Relaxed surfaces of La9O8C48 (P-3m1)

Miller indices refer to the conventional cell with roughly a = 8.6 Å, c = 11.7 Å. A slab's termination, or an adsorbate's site, needn't be the most stable one. Unless it was free, the lattice is the bulk crystal's, which may come from another functional.

A (10-12) slab (144 C, 27 La and 24 O atoms, net moment 4.1 μB), relaxed in r2SCAN+rVV10 with the first 73 atoms held:
195
Lattice="8.5505 0 0 0 18.6515 0 0 0 28.6202" pbc="T T F"
C 0.714 0.94 11.786
C 7.837 0.94 11.786
C 3.563 0.959 11.814
C 4.988 0.959 11.814
C 0.712 13.778 12.313
C 3.562 13.797 12.341
C 4.989 13.797 12.341
C 7.838 13.778 12.313
La 4.275 9.207 12.475
C 1.427 18.607 12.532
C 7.124 18.607 12.532
C 2.851 18.624 12.554
C 5.699 18.624 12.554
La 0 9.146 12.662
O 2.109 4.819 12.894
O 6.442 4.819 12.894
C 1.425 12.79 13.054
C 2.849 12.794 13.058
C 5.702 12.794 13.058
C 7.125 12.79 13.054
C 0.713 17.625 13.284
C 7.838 17.625 13.284
C 3.564 17.658 13.326
C 4.987 17.658 13.326
O 4.275 6.886 13.529
O 0 6.905 13.588
C 0.713 11.806 13.8
C 3.563 11.796 13.789
C 4.987 11.796 13.789
C 7.838 11.806 13.8
La 2.026 2.408 13.907
La 6.525 2.408 13.907
C 1.424 16.668 14.064
C 2.851 16.682 14.081
C 5.699 16.682 14.081
C 7.126 16.668 14.064
La 4.275 4.424 14.31
C 2.851 10.818 14.539
C 5.699 10.818 14.539
C 1.424 10.832 14.556
C 7.126 10.832 14.556
La 2.026 6.44 14.713
La 6.525 6.44 14.713
C 0.713 15.694 14.82
C 3.563 15.704 14.831
C 4.987 15.704 14.831
C 7.838 15.694 14.82
O 0 1.943 15.032
O 4.275 1.962 15.091
C 3.564 9.842 15.294
C 4.987 9.842 15.294
C 0.713 9.875 15.336
C 7.838 9.875 15.336
C 1.425 14.71 15.566
C 2.849 14.706 15.562
C 5.702 14.706 15.562
C 7.125 14.71 15.566
O 2.109 4.03 15.726
O 6.442 4.03 15.726
La 0 18.354 15.958
C 1.427 8.893 16.088
C 2.851 8.876 16.066
C 5.699 8.876 16.066
C 7.124 8.893 16.088
La 4.275 18.293 16.145
C 0.712 13.722 16.307
C 3.562 13.703 16.279
C 4.989 13.703 16.279
C 7.838 13.722 16.307
C 0.714 7.909 16.834
C 3.563 7.89 16.806
C 4.988 7.89 16.806
C 7.837 7.909 16.834
La 0 11.207 7.417
C 0.627 0.649 7.512
C 3.649 0.621 7.486
C 4.902 0.621 7.486
C 7.924 0.649 7.512
C 2.837 18.445 8.27
C 5.714 18.445 8.27
C 1.439 18.462 8.288
C 7.111 18.462 8.288
La 0 14.833 8.411
La 4.275 14.541 8.514
O 1.681 10.454 8.567
O 6.869 10.454 8.567
C 3.56 4.806 8.772
C 4.99 4.806 8.772
C 1.457 6.049 8.782
C 2.833 6.037 8.758
C 5.717 6.037 8.758
C 7.094 6.049 8.782
C 0.71 4.842 8.854
C 7.84 4.842 8.854
C 3.564 17.547 9.121
C 4.986 17.547 9.121
O 0 12.702 9.243
C 0.713 17.587 9.163
C 7.838 17.587 9.163
C 1.423 3.738 9.409
C 2.852 3.722 9.378
C 5.699 3.722 9.378
C 7.127 3.738 9.409
La 2.082 8.291 9.518
La 6.468 8.291 9.518
O 4.275 12.606 9.485
C 1.429 16.677 10.006
C 2.848 16.652 9.979
C 5.703 16.652 9.979
C 7.122 16.677 10.006
C 0.711 2.781 10.176
C 3.564 2.767 10.156
C 4.986 2.767 10.156
C 7.839 2.781 10.176
La 2.117 11.973 10.346
La 6.434 11.973 10.346
O 4.275 7.94 10.687
C 3.564 15.748 10.822
C 4.987 15.748 10.822
C 0.712 15.76 10.835
C 7.838 15.76 10.835
O 0 7.768 10.884
C 1.43 1.863 10.985
C 2.851 1.866 10.985
C 5.7 1.866 10.985
C 7.121 1.863 10.985
La 4.275 5.681 11.171
La 0 5.508 11.512
O 2.125 9.842 11.497
O 6.425 9.842 11.497
C 1.425 14.755 11.562
C 2.851 14.759 11.57
C 5.7 14.759 11.57
C 7.125 14.755 11.562
C 2.851 12.741 17.05
C 5.7 12.741 17.05
La 0 3.34 17.108
C 1.425 12.745 17.059
C 7.125 12.745 17.059
O 2.125 17.658 17.124
O 6.425 17.658 17.124
La 4.275 3.167 17.449
C 1.43 6.986 17.636
C 2.851 6.983 17.635
C 5.7 6.983 17.635
C 7.121 6.986 17.636
O 0 1.081 17.736
C 0.712 11.74 17.785
C 7.838 11.74 17.785
C 3.564 11.752 17.798
C 4.987 11.752 17.798
O 4.275 0.908 17.933
La 2.117 15.527 18.274
La 6.434 15.527 18.274
C 0.711 6.068 18.444
C 7.839 6.068 18.444
C 3.564 6.081 18.464
C 4.986 6.081 18.464
C 1.429 10.823 18.614
C 2.848 10.848 18.641
C 5.703 10.848 18.641
C 7.122 10.823 18.614
La 2.082 0.558 19.102
La 6.468 0.558 19.102
O 4.275 14.894 19.135
C 1.423 5.111 19.211
C 2.852 5.127 19.242
C 5.699 5.127 19.242
C 7.127 5.111 19.211
O 0 14.798 19.378
C 0.713 9.913 19.458
C 7.838 9.913 19.458
C 3.564 9.953 19.5
C 4.986 9.953 19.5
C 1.457 2.799 19.838
C 7.094 2.799 19.838
C 0.71 4.007 19.766
C 3.56 4.042 19.848
C 4.99 4.042 19.848
C 7.84 4.007 19.766
C 2.833 2.811 19.863
C 5.717 2.811 19.863
La 4.275 12.959 20.106
O 1.681 17.046 20.054
O 6.869 17.046 20.054
La 0 12.667 20.209
C 1.439 9.037 20.332
C 7.111 9.037 20.332
C 2.837 9.055 20.35
C 5.714 9.055 20.35
C 0.627 8.2 21.108
C 3.649 8.228 21.134
C 4.902 8.228 21.134
C 7.924 8.2 21.108
La 0 16.293 21.203

A (02-21) slab (192 C, 36 La and 32 O atoms, net moment 8.3 μB), relaxed in r2SCAN+rVV10 with the first 87 atoms held:
260
Lattice="8.5505 0 0 -4.2753 23.8015 0 0 0 29.6247" pbc="T T F"
La 0 9.816 12.323
La 4.275 9.973 12.443
C 3.562 12.737 12.638
C 4.988 12.737 12.638
C 1.427 0.799 12.651
C 2.85 0.794 12.654
C 5.701 0.794 12.654
C 7.124 0.799 12.651
C -0.711 12.687 12.655
C 0.711 12.687 12.655
C 3.563 4.172 12.848
C 4.988 4.172 12.848
C -2.851 16.097 12.84
C -1.424 16.076 12.848
C 1.424 16.076 12.848
C 2.851 16.097 12.84
C -0.714 4.139 12.857
C 0.714 4.139 12.857
O 0 7.535 12.982
O 4.275 7.596 12.984
O -2.167 19.515 13.083
O 2.167 19.515 13.083
C 0.712 1.159 13.834
C 3.563 1.172 13.829
C 4.988 1.172 13.829
C 7.839 1.159 13.834
C -1.424 13.097 13.822
C 1.424 13.097 13.822
C 2.849 13.122 13.813
C 5.702 13.122 13.813
La 0 20.721 13.923
C 1.427 4.518 14.033
C 2.851 4.544 14.024
C 5.699 4.544 14.024
C 7.124 4.518 14.033
C -0.713 16.469 14.017
C 0.713 16.469 14.017
C 3.563 16.482 14.011
C 4.987 16.482 14.011
O -2.167 21.927 14.763
O 2.167 21.927 14.763
O 0 10.045 14.862
O 4.275 10.106 14.864
C 1.424 1.543 15.005
C 7.127 1.543 15.005
C 2.851 1.565 14.998
C 5.699 1.565 14.998
C -0.712 13.469 14.997
C 0.712 13.469 14.997
C 3.562 13.502 14.988
C 4.989 13.502 14.988
C -0.713 4.903 15.208
C 0.713 4.903 15.208
C 3.564 4.954 15.191
C 4.987 4.954 15.191
C -2.849 16.842 15.194
C -1.425 16.847 15.192
C 1.425 16.847 15.192
C 2.849 16.842 15.194
La 0 7.668 15.403
La 4.275 7.825 15.522
La 2.25 11.015 15.674
La 6.301 11.015 15.674
La -2.25 19.675 15.692
La 2.25 19.675 15.692
La 4.275 22.865 15.844
La 0 23.022 15.964
C 0.711 1.934 16.176
C 7.839 1.934 16.176
C 3.562 1.985 16.159
C 4.988 1.985 16.159
C -1.425 13.842 16.175
C 1.425 13.842 16.175
C 2.849 13.848 16.172
C 5.702 13.848 16.172
C 1.424 5.324 16.369
C 2.851 5.345 16.361
C 5.699 5.345 16.361
C 7.126 5.324 16.369
C -0.712 17.22 16.369
C 0.712 17.22 16.369
C 3.562 17.188 16.378
C 4.989 17.188 16.378
O 0 20.645 16.505
O 4.275 20.583 16.503
O 2.167 8.762 16.604
O 6.384 8.762 16.604
La 0.051 9.137 6.357
O 1.559 7.769 7.197
O -1.286 7.478 7.276
C 4.932 3.236 8.043
C 0.621 3.717 8.036
La 5.611 5.676 7.999
C 3.634 3.372 8.073
C 7.811 3.798 8.064
C 3.582 10.922 8.11
C -1.483 14.848 8.126
C 1.482 14.866 8.126
C 2.791 14.89 8.118
C 5.759 14.852 8.123
C -0.683 10.723 8.15
C 0.699 10.7 8.178
C 4.912 10.693 8.216
C -2.828 22.571 8.239
C 2.828 22.572 8.237
C -1.461 22.538 8.253
C 1.461 22.54 8.251
La 0.449 6.095 8.397
La -2.161 17.348 8.802
La 2.168 17.363 8.808
La 4.275 20.667 8.781
La 2.68 8.853 8.896
La 0.001 20.665 8.919
O 4.477 7.389 9.045
La 6.406 8.786 9.135
C -1.427 11.451 9.144
C 1.423 11.474 9.149
C 5.7 11.475 9.143
C 2.841 11.606 9.105
C -3.563 23.402 9.147
C 3.563 23.402 9.147
C 2.815 3.43 9.218
C 7.105 3.391 9.24
C 1.389 3.459 9.201
C -0.712 23.369 9.156
C 0.712 23.369 9.157
C 5.69 3.251 9.256
C -0.71 14.914 9.313
C 0.708 14.921 9.311
C 3.567 14.937 9.306
C 4.983 14.928 9.308
O -0.009 18.211 9.364
O 4.282 18.231 9.462
O 7.013 6.453 9.872
C 1.426 0.113 10.284
C 2.852 0.095 10.289
C 5.699 0.09 10.291
C 7.124 0.108 10.285
C -0.716 11.914 10.305
C 0.711 11.92 10.307
C 3.558 11.994 10.289
C 4.989 11.974 10.286
C 0.7 3.616 10.446
C 3.543 3.598 10.444
C 4.971 3.526 10.464
C 7.825 3.547 10.464
C -1.425 15.236 10.512
C 1.424 15.247 10.509
C 5.697 15.249 10.509
C 2.853 15.256 10.507
O 4.276 20.834 11.277
O 0 20.813 11.385
C 0.711 0.481 11.461
C 3.566 0.46 11.468
C 4.985 0.458 11.469
C 7.839 0.478 11.463
C -1.425 12.323 11.473
C 1.423 12.329 11.473
C 2.847 12.354 11.467
C 5.702 12.352 11.466
O 2.204 9.089 11.62
O 6.402 9.063 11.623
C 5.693 3.808 11.663
C 7.118 3.789 11.671
C 1.419 3.875 11.653
C 2.844 3.879 11.653
C -0.713 15.648 11.687
C 0.713 15.65 11.686
C 3.563 15.692 11.674
C 4.987 15.691 11.674
La 0.006 18.379 11.836
La 6.424 6.687 12.038
La 4.275 18.557 12.012
La -2.264 21.746 12.131
La 2.265 21.745 12.132
La 2.174 6.828 12.307
C -0.714 14.26 17.331
C 0.714 14.261 17.331
C 1.429 2.292 17.355
C 2.851 2.314 17.353
C 5.7 2.313 17.353
C 7.121 2.291 17.356
C 3.563 14.179 17.364
C 4.987 14.178 17.364
C -0.709 5.681 17.547
C 0.71 5.679 17.547
C 3.566 5.697 17.54
C 4.984 5.699 17.541
C -2.849 17.519 17.567
C -1.428 17.536 17.562
C 1.428 17.536 17.562
C 2.849 17.519 17.567
O 2.187 11.253 18.086
O 6.36 11.251 18.082
O 4.275 23.228 18.081
O -2.137 21.302 18.189
O 2.137 21.303 18.189
O 0 23.169 18.285
C -1.433 14.536 18.53
C 1.433 14.536 18.53
C 0.709 2.484 18.569
C 3.562 2.546 18.574
C 4.988 2.546 18.574
C 7.842 2.484 18.569
C 2.862 14.458 18.571
C 5.688 14.457 18.571
C 1.428 6.017 18.741
C 2.848 6.02 18.74
C 5.703 6.021 18.741
C 7.122 6.019 18.741
C -0.711 17.867 18.756
C 0.711 17.867 18.756
C 3.565 17.859 18.761
C 4.985 17.858 18.761
La 0 20.722 18.824
La 2.119 8.917 18.927
La 6.431 8.916 18.932
La 0 11.975 18.981
La 4.275 20.866 19.122
La -2.186 23.63 19.13
La 2.186 23.63 19.131
O -0.002 9.739 19.333
La 4.274 11.869 19.258
O 4.276 9.624 19.439
C 1.393 2.404 19.821
C 7.157 2.404 19.821
C 2.796 2.521 19.812
C 5.754 2.521 19.813
C 3.548 14.359 19.845
C 5.003 14.359 19.845
C -0.713 14.546 19.753
C 0.712 14.546 19.753
C -0.704 6.404 19.915
C 0.703 6.403 19.915
C 3.572 6.394 19.919
C 4.979 6.394 19.919
C -2.838 18.238 19.936
C 2.838 18.239 19.936
C -1.431 18.254 19.932
C 1.431 18.254 19.932
O -2.885 22.328 20.77
O 2.886 22.328 20.77
C 0.689 1.693 20.859
C 7.862 1.692 20.86
C 3.654 2.32 20.908
C 4.896 2.32 20.908
C 2.76 13.734 20.877
C 5.79 13.732 20.875
C -1.387 13.898 20.851
C 1.387 13.901 20.852
C 1.496 6.84 20.997
C 2.773 6.827 20.996
C 5.777 6.828 20.997
C 7.054 6.841 20.998
C 3.639 18.639 21.025
C 4.912 18.639 21.025
C -0.642 18.713 21.007
C 0.641 18.713 21.007
La 4.276 23.363 22.105
La 0.001 13.169 22.634

A (02-21) slab (192 C, 36 La and 32 O atoms, net moment 6.1 μB), relaxed in r2SCAN+rVV10 with the first 87 atoms held:
260
Lattice="8.5505 0 0 -4.2753 23.8015 0 0 0 29.6247" pbc="T T F"
La 0 9.816 12.323
La 4.275 9.973 12.443
C 3.562 12.737 12.638
C 4.988 12.737 12.638
C 1.427 0.799 12.651
C 2.85 0.794 12.654
C 5.701 0.794 12.654
C 7.124 0.799 12.651
C -0.711 12.687 12.655
C 0.711 12.687 12.655
C 3.563 4.172 12.848
C 4.988 4.172 12.848
C -2.851 16.097 12.84
C -1.424 16.076 12.848
C 1.424 16.076 12.848
C 2.851 16.097 12.84
C -0.714 4.139 12.857
C 0.714 4.139 12.857
O 0 7.535 12.982
O 4.275 7.596 12.984
O -2.167 19.515 13.083
O 2.167 19.515 13.083
C 0.712 1.159 13.834
C 3.563 1.172 13.829
C 4.988 1.172 13.829
C 7.839 1.159 13.834
C -1.424 13.097 13.822
C 1.424 13.097 13.822
C 2.849 13.122 13.813
C 5.702 13.122 13.813
La 0 20.721 13.923
C 1.427 4.518 14.033
C 2.851 4.544 14.024
C 5.699 4.544 14.024
C 7.124 4.518 14.033
C -0.713 16.469 14.017
C 0.713 16.469 14.017
C 3.563 16.482 14.011
C 4.987 16.482 14.011
O -2.167 21.927 14.763
O 2.167 21.927 14.763
O 0 10.045 14.862
O 4.275 10.106 14.864
C 1.424 1.543 15.005
C 7.127 1.543 15.005
C 2.851 1.565 14.998
C 5.699 1.565 14.998
C -0.712 13.469 14.997
C 0.712 13.469 14.997
C 3.562 13.502 14.988
C 4.989 13.502 14.988
C -0.713 4.903 15.208
C 0.713 4.903 15.208
C 3.564 4.954 15.191
C 4.987 4.954 15.191
C -2.849 16.842 15.194
C -1.425 16.847 15.192
C 1.425 16.847 15.192
C 2.849 16.842 15.194
La 0 7.668 15.403
La 4.275 7.825 15.522
La 2.25 11.015 15.674
La 6.301 11.015 15.674
La -2.25 19.675 15.692
La 2.25 19.675 15.692
La 4.275 22.865 15.844
La 0 23.022 15.964
C 0.711 1.934 16.176
C 7.839 1.934 16.176
C 3.562 1.985 16.159
C 4.988 1.985 16.159
C -1.425 13.842 16.175
C 1.425 13.842 16.175
C 2.849 13.848 16.172
C 5.702 13.848 16.172
C 1.424 5.324 16.369
C 2.851 5.345 16.361
C 5.699 5.345 16.361
C 7.126 5.324 16.369
C -0.712 17.22 16.369
C 0.712 17.22 16.369
C 3.562 17.188 16.378
C 4.989 17.188 16.378
O 0 20.645 16.505
O 4.275 20.583 16.503
O 2.167 8.762 16.604
O 6.384 8.762 16.604
La -0.056 9.141 6.354
O 6.986 7.774 7.195
O 1.279 7.482 7.273
C 3.619 3.241 8.044
C -0.62 3.717 8.037
La 2.932 5.677 7.992
C 4.916 3.388 8.07
C 0.74 3.801 8.064
C 0.682 10.724 8.149
C 4.967 10.926 8.11
C -1.482 14.865 8.122
C 1.483 14.852 8.129
C 2.791 14.875 8.12
C 5.759 14.868 8.121
C -0.7 10.7 8.178
C 3.638 10.693 8.217
C 1.461 22.543 8.25
C -2.827 22.57 8.239
C 2.827 22.573 8.237
C -1.461 22.537 8.253
La -0.456 6.096 8.395
La -2.157 17.356 8.804
La 2.172 17.355 8.805
La 4.274 20.667 8.781
La 5.863 8.854 8.894
La 0.006 20.666 8.919
O 4.067 7.388 9.045
La 2.14 8.785 9.133
C 1.427 11.452 9.143
C 2.85 11.475 9.143
C 5.709 11.607 9.105
C -3.563 23.401 9.147
C 3.563 23.403 9.147
C 1.446 3.391 9.24
C 5.735 3.435 9.217
C 7.162 3.461 9.2
C -1.423 11.473 9.15
C -0.712 23.369 9.157
C 0.712 23.372 9.155
C 2.861 3.252 9.257
C -0.71 14.92 9.311
C 0.708 14.917 9.312
C 3.568 14.932 9.307
C 4.984 14.934 9.306
O 0.001 18.212 9.365
O 4.28 18.231 9.462
O 1.526 6.456 9.869
C 1.426 0.108 10.285
C 2.851 0.09 10.291
C 5.699 0.096 10.289
C 7.125 0.113 10.284
C -0.712 11.92 10.307
C 0.715 11.915 10.305
C 3.561 11.975 10.286
C 4.992 11.994 10.29
C 5.008 3.598 10.444
C 7.85 3.616 10.447
C 0.726 3.545 10.464
C 3.58 3.527 10.464
C -1.424 15.24 10.51
C 1.425 15.243 10.511
C 2.854 15.25 10.508
C 5.697 15.256 10.507
O 4.276 20.834 11.277
O 0.003 20.813 11.385
C 0.711 0.478 11.462
C 3.566 0.458 11.469
C 4.985 0.46 11.468
C 7.839 0.481 11.461
C -1.423 12.328 11.474
C 1.425 12.323 11.473
C 2.848 12.352 11.466
C 5.703 12.354 11.467
O 2.146 9.061 11.622
O 6.345 9.088 11.618
C 1.432 3.788 11.672
C 2.858 3.808 11.664
C 5.707 3.878 11.653
C 7.132 3.875 11.653
C -0.713 15.649 11.687
C 0.713 15.65 11.687
C 3.563 15.692 11.674
C 4.987 15.693 11.673
La 0.01 18.379 11.835
La 2.125 6.686 12.035
La 4.278 18.557 12.012
La -2.264 21.745 12.13
La 2.266 21.746 12.132
La 6.376 6.827 12.307
C -0.714 14.26 17.332
C 0.714 14.26 17.33
C 1.43 2.291 17.356
C 2.851 2.313 17.353
C 5.7 2.314 17.353
C 7.121 2.292 17.355
C 3.563 14.179 17.364
C 4.988 14.179 17.364
C -0.71 5.68 17.547
C 0.71 5.681 17.547
C 3.566 5.699 17.541
C 4.985 5.697 17.54
C -2.849 17.519 17.567
C -1.428 17.536 17.562
C 1.428 17.537 17.562
C 2.849 17.52 17.567
O 2.186 11.251 18.082
O 6.359 11.253 18.086
O 4.275 23.228 18.081
O -2.137 21.303 18.189
O 2.137 21.303 18.189
O 0 23.169 18.285
C -1.432 14.535 18.531
C 1.434 14.538 18.529
C 0.709 2.484 18.569
C 3.562 2.547 18.574
C 4.988 2.546 18.574
C 7.842 2.484 18.569
C 2.863 14.458 18.572
C 5.689 14.457 18.571
C 1.428 6.019 18.741
C 2.848 6.022 18.74
C 5.702 6.02 18.741
C 7.122 6.018 18.741
C -0.711 17.867 18.756
C 0.711 17.867 18.756
C 3.565 17.859 18.761
C 4.986 17.859 18.761
La -0.001 20.723 18.824
La 2.117 8.918 18.933
La 6.429 8.916 18.927
La -0.003 11.975 18.981
La 4.275 20.866 19.122
La -2.186 23.631 19.13
La 2.186 23.63 19.131
O -0.002 9.739 19.333
La 4.276 11.87 19.257
O 4.273 9.625 19.438
C 1.393 2.405 19.821
C 7.157 2.404 19.821
C 2.796 2.522 19.813
C 5.754 2.521 19.813
C 3.55 14.361 19.846
C 5.005 14.358 19.844
C -0.713 14.542 19.756
C 0.712 14.551 19.75
C -0.703 6.403 19.915
C 0.704 6.404 19.915
C 3.571 6.395 19.919
C 4.978 6.394 19.919
C -2.838 18.239 19.936
C 2.838 18.239 19.936
C -1.431 18.255 19.932
C 1.431 18.254 19.932
C 1.39 13.919 20.85
O -2.884 22.328 20.77
O 2.888 22.328 20.769
C 0.688 1.693 20.86
C 7.862 1.693 20.859
C 3.654 2.321 20.908
C 4.896 2.32 20.908
C 5.793 13.718 20.866
C 2.762 13.751 20.887
C -1.383 13.885 20.853
C 1.496 6.843 20.998
C 2.773 6.83 20.997
C 5.778 6.827 20.996
C 7.054 6.84 20.997
C 3.639 18.639 21.025
C 4.912 18.64 21.025
C -0.641 18.714 21.007
C 0.641 18.713 21.007
La 4.277 23.363 22.105
La 0.05 13.169 22.634

A (10-10) slab (96 C, 18 La and 16 O atoms, net moment 5.7 μB), relaxed in r2SCAN+rVV10 with the first 53 atoms held:
130
Lattice="8.5505 0 0 0 11.3145 0 0 0 30.2911" pbc="T T F"
C 1.427 1.566 12.573
C 2.85 1.571 12.572
C 5.701 1.571 12.572
C 7.124 1.566 12.573
La 4.275 5.648 12.571
C 1.427 9.73 12.57
C 2.85 9.725 12.571
C 5.701 9.725 12.571
C 7.124 9.73 12.57
O 2.109 6.533 13.745
O 6.442 6.533 13.745
C 0.714 1.526 13.805
C 7.837 1.526 13.805
C 3.563 1.56 13.807
C 4.988 1.56 13.807
C 0.712 9.704 13.806
C 3.563 9.719 13.805
C 4.988 9.719 13.805
C 7.839 9.704 13.806
La 2.026 4.103 13.927
La 6.525 4.103 13.927
C 1.427 1.521 15.04
C 2.851 1.548 15.04
C 5.699 1.548 15.04
C 7.124 1.521 15.04
O 0 4.714 14.98
O 4.275 4.772 15.001
C 1.424 9.705 15.039
C 2.851 9.728 15.038
C 5.699 9.728 15.038
C 7.127 9.705 15.039
La 0 7.087 15.064
La 4.275 7.199 15.227
C 0.713 1.521 16.277
C 7.838 1.521 16.277
C 3.564 1.574 16.277
C 4.987 1.574 16.277
C 0.711 9.712 16.273
C 7.839 9.712 16.273
C 3.562 9.766 16.273
C 4.988 9.766 16.273
La 0 4.088 17.323
C 1.424 1.559 17.511
C 2.851 1.581 17.51
C 5.699 1.581 17.51
C 7.126 1.559 17.511
La 4.275 4.2 17.485
O 0 6.515 17.548
C 1.424 9.738 17.51
C 7.126 9.738 17.51
C 2.849 9.766 17.509
C 5.702 9.766 17.509
O 4.275 6.573 17.569
La 0 7.26 7.764
C 3.618 1.795 8.906
C 4.933 1.795 8.906
C 0.655 2.021 8.964
C 7.895 2.021 8.964
C 0.69 9.14 8.986
C 7.86 9.14 8.986
C 3.652 9.498 8.99
C 4.898 9.498 8.99
O 0 6.349 9.825
La 4.275 4.12 9.899
C 1.428 1.647 10.091
C 2.849 1.621 10.084
C 5.701 1.621 10.084
C 7.122 1.647 10.091
C 1.406 9.68 10.091
C 2.815 9.72 10.092
C 5.735 9.72 10.092
C 7.144 9.68 10.091
O 4.275 6.602 10.426
La 0 4.107 10.515
La 2.036 7.211 11.03
La 6.515 7.211 11.03
C 0.715 1.536 11.327
C 7.836 1.536 11.327
C 3.562 1.576 11.327
C 4.988 1.576 11.327
O 2.259 4.769 11.3
O 6.292 4.769 11.3
C 0.709 9.771 11.339
C 3.566 9.763 11.332
C 4.985 9.763 11.332
C 7.841 9.771 11.339
O 2.134 4.648 18.591
O 6.417 4.648 18.591
La 2.097 7.048 18.57
La 6.453 7.048 18.57
C 0.711 1.552 18.743
C 3.565 1.571 18.742
C 4.986 1.571 18.742
C 7.839 1.552 18.743
C 0.713 9.718 18.741
C 3.562 9.74 18.74
C 4.988 9.74 18.74
C 7.837 9.718 18.741
C 1.427 1.519 19.982
C 2.849 1.525 19.983
C 5.701 1.525 19.983
C 7.123 1.519 19.982
C 1.425 9.68 19.977
C 2.85 9.687 19.976
C 5.7 9.687 19.976
C 7.126 9.68 19.977
O 2.119 6.571 20.877
O 6.431 6.571 20.877
La 2.121 4.161 21.011
La 6.43 4.161 21.011
C 0.703 1.527 21.221
C 3.573 1.538 21.221
C 4.977 1.538 21.221
C 7.848 1.527 21.221
C 0.713 9.589 21.22
C 3.563 9.593 21.219
C 4.987 9.593 21.219
C 7.838 9.589 21.22
O 4.275 4.786 21.665
O 0 4.787 21.75
La 0 7.059 22.112
La 4.275 7.054 22.053
C 1.501 1.624 22.377
C 2.775 1.633 22.379
C 5.775 1.633 22.379
C 7.05 1.624 22.377
C 1.473 9.212 22.373
C 2.805 9.207 22.37
C 5.746 9.207 22.37
C 7.078 9.212 22.373
